Relaxed surfaces of FeCo3O4 (Pm-3m)

Miller indices refer to the conventional cell with roughly a = 4.2 Å. A slab's termination, or an adsorbate's site, needn't be the most stable one. Unless it was free, the lattice is the bulk crystal's, which may come from another functional.

A (100) slab (18 Co, 6 Fe and 24 O atoms), relaxed in r2SCAN with the first 16 atoms held:
48
Lattice="5.965 0 0 -0.0561 5.9996 0 0 0 24.7582" pbc="T T F"
O 2.675 0.216 11.317
O 5.658 0.216 11.317
Co 1.17 1.716 11.317
Co 4.152 1.716 11.317
O 2.647 3.216 11.317
O 5.63 3.216 11.317
Co 1.142 4.715 11.317
Co 4.124 4.715 11.317
Co 2.614 0.259 13.441
Fe 5.596 0.259 13.441
O 1.108 1.759 13.441
O 4.091 1.759 13.441
Fe 2.586 3.259 13.441
Co 5.568 3.259 13.441
O 1.08 4.759 13.441
O 4.063 4.759 13.441
Co 1.193 1.546 7.05
Co 4.148 4.546 7.05
O 2.799 0.103 7.149
O 2.798 2.979 7.059
O 5.754 3.103 7.149
O 5.752 5.979 7.059
Co 4.409 1.485 7.221
Co 1.399 4.484 7.221
Fe 5.618 0.25 9.058
Fe 2.607 3.249 9.058
Co 2.674 0.197 9.185
O 1.179 1.694 9.219
Co 5.629 3.197 9.185
O 4.134 4.694 9.219
O 4.135 1.714 9.266
O 1.125 4.714 9.266
O 2.569 0.288 15.541
O 5.563 0.282 15.545
O 2.552 3.282 15.545
O 5.524 3.288 15.541
Co 1.056 1.798 15.559
Co 4.055 1.783 15.631
Co 1.045 4.783 15.631
Co 4.011 4.798 15.559
Co 2.396 0.387 17.606
Fe 5.355 0.448 17.589
Fe 2.344 3.448 17.589
Co 5.351 3.386 17.606
O 0.927 1.881 17.688
O 3.889 1.893 17.736
O 0.879 4.893 17.736
O 3.882 4.881 17.688
